Relaxed point defects in Mg5ZnN4 (Pmmn)

Each is one defect in a periodic cell, named by the atoms that it adds and removes. Nearby atoms may have rearranged, and its site needn't be the most stable one. Unless it was free, the lattice is the bulk crystal's, which may come from another functional.

One interstitial Ga atom (GaMg40N32Zn8, charge +3), loosely relaxed in r2SCAN:
81
Lattice="0 0 10.2688 -6.7042 -7.0534 5.1344 6.7042 -7.0534 5.1344" pbc="T T T"
Mg 0.029 -0.266 1.466
N 0.11 -1.866 2.799
Mg -3.305 -3.915 3.718
Mg 0.124 -3.785 3.847
Mg 3.227 -3.785 3.85
Mg -1.603 -1.69 3.897
N -1.679 -3.504 4.999
N 1.677 -6.977 5.149
N -5.027 -7.039 5.185
N 1.676 -3.466 5.344
Zn -1.775 -5.321 5.944
Mg -0.055 -7.435 6.367
Mg 3.412 -7.435 6.367
Mg 1.679 -5.293 6.368
Mg -0.286 -3.319 6.447
Mg -3.372 -7.317 6.602
Zn 1.677 -1.808 6.725
N -3.306 -5.137 7.313
N -0.114 -5.377 7.517
N 3.475 -5.378 7.518
N 3.391 -8.874 7.85
N -3.464 -8.92 7.934
N -0.042 -8.872 7.85
N 0.029 -1.814 7.894
Mg -1.942 -5.603 8.742
Mg 5.305 -5.612 8.743
Mg -0.048 -10.969 8.856
Zn 1.675 -9.028 8.929
Ga -5.029 -8.443 8.947
Mg 0.241 -6.913 8.945
Mg 3.112 -6.915 8.944
Mg -1.748 -8.742 9.034
Mg 0.149 -3.88 8.959
Mg 3.208 -3.885 8.962
Mg -1.67 -1.813 9.064
N -1.67 -10.559 10.137
N 1.679 -10.624 10.139
N -1.692 -3.689 10.051
N -1.468 -7.008 10.159
N 4.822 -7.01 10.16
N 1.678 -7.099 10.321
N 1.679 -3.548 10.284
N -5.028 -7.344 10.504
Zn -1.571 -12.377 11.082
Mg 1.679 -12.291 11.327
Mg -3.107 -7.281 11.331
Mg 6.463 -7.282 11.332
Mg -5.026 -5.398 11.286
Mg 0.009 -10.181 11.415
Mg 3.352 -10.18 11.413
Mg 1.679 -5.295 11.405
Mg 0.044 -7.393 11.548
Mg 3.313 -7.391 11.548
Zn -1.586 -5.257 11.52
Zn 4.946 -5.255 11.521
Mg -0.016 -3.197 11.53
Mg -3.061 -10.371 11.584
N -0.037 -12.19 12.45
N -3.337 -5.359 12.486
N 0.055 -5.229 12.615
N 3.306 -5.229 12.615
N -3.382 -8.865 13.031
N 0.006 -8.805 13.039
N 3.343 -8.804 13.04
Mg 0.237 -10.758 13.949
Mg 3.112 -10.76 13.944
Mg -3.409 -6.757 14.056
Mg -0.021 -6.64 14.101
Mg 3.373 -6.641 14.101
Mg -1.681 -8.864 14.2
Zn 1.675 -8.648 14.238
Zn -5.026 -8.795 14.57
N -1.654 -10.743 15.185
N 5.073 -7.13 15.349
N 1.679 -10.584 15.371
N -1.719 -7.13 15.351
Mg -0.001 -10.303 16.578
Mg 3.363 -10.304 16.576
Mg -3.328 -10.249 16.664
N -0.006 -12.409 17.623
Mg 0.057 -13.811 19.189

One interstitial Ga atom (GaMg40N32Zn8, charge +1), loosely relaxed in r2SCAN:
81
Lattice="0 0 10.2688 -6.7042 -7.0534 5.1344 6.7042 -7.0534 5.1344" pbc="T T T"
Mg 0.12 -0.48 1.443
N -0.025 -2.102 2.716
Mg -3.298 -3.892 3.85
Mg 0.063 -3.909 3.778
Mg 3.296 -3.91 3.776
Mg -1.57 -1.735 3.933
N -1.648 -3.525 5.112
N 1.677 -7.021 5.236
N 1.679 -3.613 5.189
Zn -1.706 -5.308 6.106
Mg -5.022 -5.294 6.175
Mg -0.005 -3.094 6.315
Mg -0.051 -0.312 6.252
Mg 1.68 -5.332 6.39
Mg -0.065 -7.452 6.466
Mg 3.422 -7.455 6.465
Mg -3.471 -7.539 6.582
N -3.351 -5.051 7.476
N -0.114 -5.482 7.581
N 3.477 -5.485 7.582
N -3.32 -9.167 7.841
N -0.01 -1.771 7.882
N -0.027 -8.882 7.961
N 3.379 -8.886 7.96
Ga -5.032 -6.406 8.516
Mg -1.948 -5.61 8.837
Mg 5.304 -5.61 8.845
Zn -5.021 -8.812 8.905
Mg 0.129 -3.867 8.866
Mg 3.223 -3.866 8.861
Mg -0.052 -10.944 8.99
Mg 0.216 -6.965 9.03
Mg 3.137 -6.967 9.03
Zn 1.676 -9.028 9.054
Mg -1.781 -8.788 9.067
Mg -1.64 -1.807 9.112
N -1.691 -3.725 10.081
N -1.54 -7.064 10.235
N 4.892 -7.067 10.239
N 1.678 -3.634 10.2
N -1.696 -10.575 10.258
N 1.678 -10.625 10.258
N -5.033 -7.004 10.344
N 1.677 -7.209 10.38
Zn -1.646 -12.363 11.245
Mg -3.343 -10.136 11.445
Mg -3.301 -7.354 11.385
Mg 1.678 -5.386 11.375
Mg -0.017 -3.342 11.45
Mg -0.023 -10.2 11.558
Mg 3.385 -10.196 11.552
Mg 0.01 -7.423 11.63
Mg 3.343 -7.421 11.632
Zn -1.643 -5.37 11.578
Zn 5.003 -5.372 11.582
N 0.018 -12.115 12.63
N 0.051 -5.394 12.593
N 3.309 -5.398 12.594
N -3.335 -5.288 12.602
N -3.345 -8.822 13.018
N 0.014 -8.796 13.152
N 3.336 -8.794 13.153
Mg 0.204 -10.695 14.101
Mg 3.148 -10.696 14.094
Mg -3.378 -6.75 14.099
Mg -1.712 -8.861 14.246
Zn -5.029 -8.786 14.18
Mg -0.006 -6.715 14.165
Mg 3.357 -6.717 14.166
Zn 1.675 -8.666 14.351
N -1.656 -10.78 15.213
N -5.026 -7.078 15.37
N -1.72 -7.127 15.431
N 5.075 -7.125 15.431
N 1.678 -10.525 15.506
Mg 1.676 -12.332 16.597
Mg -3.326 -10.401 16.579
Mg -0.073 -10.3 16.709
Mg 3.43 -10.303 16.704
N -0.011 -12.335 17.74
Mg 0.029 -13.799 19.232

One interstitial Ga atom (GaMg40N32Zn8, charge +2, atomic moments summing to 0.6 μB), loosely relaxed in r2SCAN:
81
Lattice="0 0 10.2688 -6.7042 -7.0534 5.1344 6.7042 -7.0534 5.1344" pbc="T T T"
Mg 0.067 -0.465 1.431
N -0.011 -2.063 2.727
Mg -3.291 -3.904 3.839
Mg 0.094 -3.884 3.788
Mg 3.256 -3.884 3.785
Mg -1.573 -1.736 3.942
N -1.663 -3.537 5.138
N 1.677 -7.027 5.234
N 1.676 -3.596 5.209
Mg -5.026 -5.308 6.09
Zn -1.652 -5.318 6.081
Zn 4.998 -5.316 6.075
Mg -0.046 -0.292 6.235
Mg -0.006 -3.073 6.326
Mg 1.678 -5.332 6.391
Mg -0.055 -7.474 6.464
Mg 3.411 -7.475 6.464
Mg -3.417 -7.522 6.564
N -0.135 -5.488 7.58
N 3.496 -5.49 7.58
N -3.461 -5.185 7.55
N -3.341 -9.121 7.855
N -0.003 -1.747 7.884
N -0.033 -8.901 7.962
N 3.383 -8.902 7.962
Ga -5.024 -6.193 8.53
Zn -5.026 -8.707 8.903
Mg -1.948 -5.633 8.854
Mg 5.307 -5.634 8.854
Mg 0.127 -3.879 8.876
Mg 3.229 -3.878 8.872
Mg -0.063 -10.956 8.974
Zn 1.676 -9.034 9.045
Mg 0.216 -6.975 9.034
Mg 3.138 -6.975 9.033
Mg -1.78 -8.788 9.074
Mg -1.64 -1.808 9.103
N -1.693 -3.73 10.073
N -1.531 -7.074 10.247
N 4.888 -7.074 10.247
N 1.68 -3.63 10.201
N -1.688 -10.587 10.275
N 1.676 -10.631 10.252
N -5.025 -6.977 10.273
N 1.678 -7.214 10.383
Mg -3.296 -7.34 11.371
Mg 1.68 -5.384 11.374
Mg -0.002 -10.197 11.543
Mg 3.357 -10.197 11.541
Mg -3.346 -10.119 11.457
Mg -0.008 -3.324 11.459
Mg 0.014 -7.425 11.636
Mg 3.345 -7.424 11.635
Zn -1.63 -5.368 11.587
Zn 4.993 -5.37 11.587
N 0.057 -5.374 12.604
N 3.305 -5.376 12.603
N -3.336 -5.305 12.593
N 0.12 -12.239 12.692
N -3.35 -8.799 13.019
N 0.016 -8.823 13.141
N 3.335 -8.822 13.141
Mg 0.199 -10.695 14.106
Mg 3.156 -10.694 14.104
Mg -3.383 -6.772 14.082
Mg -1.71 -8.862 14.237
Zn -5.028 -8.807 14.197
Mg -0.002 -6.699 14.169
Mg 3.353 -6.701 14.169
Zn 1.676 -8.667 14.337
N -1.652 -10.784 15.206
N -5.027 -7.1 15.397
N -1.716 -7.127 15.429
N 5.069 -7.126 15.428
N 1.679 -10.535 15.499
Mg 1.68 -12.326 16.595
Mg -3.332 -10.381 16.589
Mg -0.072 -10.31 16.701
Mg 3.434 -10.311 16.7
N -0.005 -12.356 17.728
Mg 0.032 -13.824 19.216
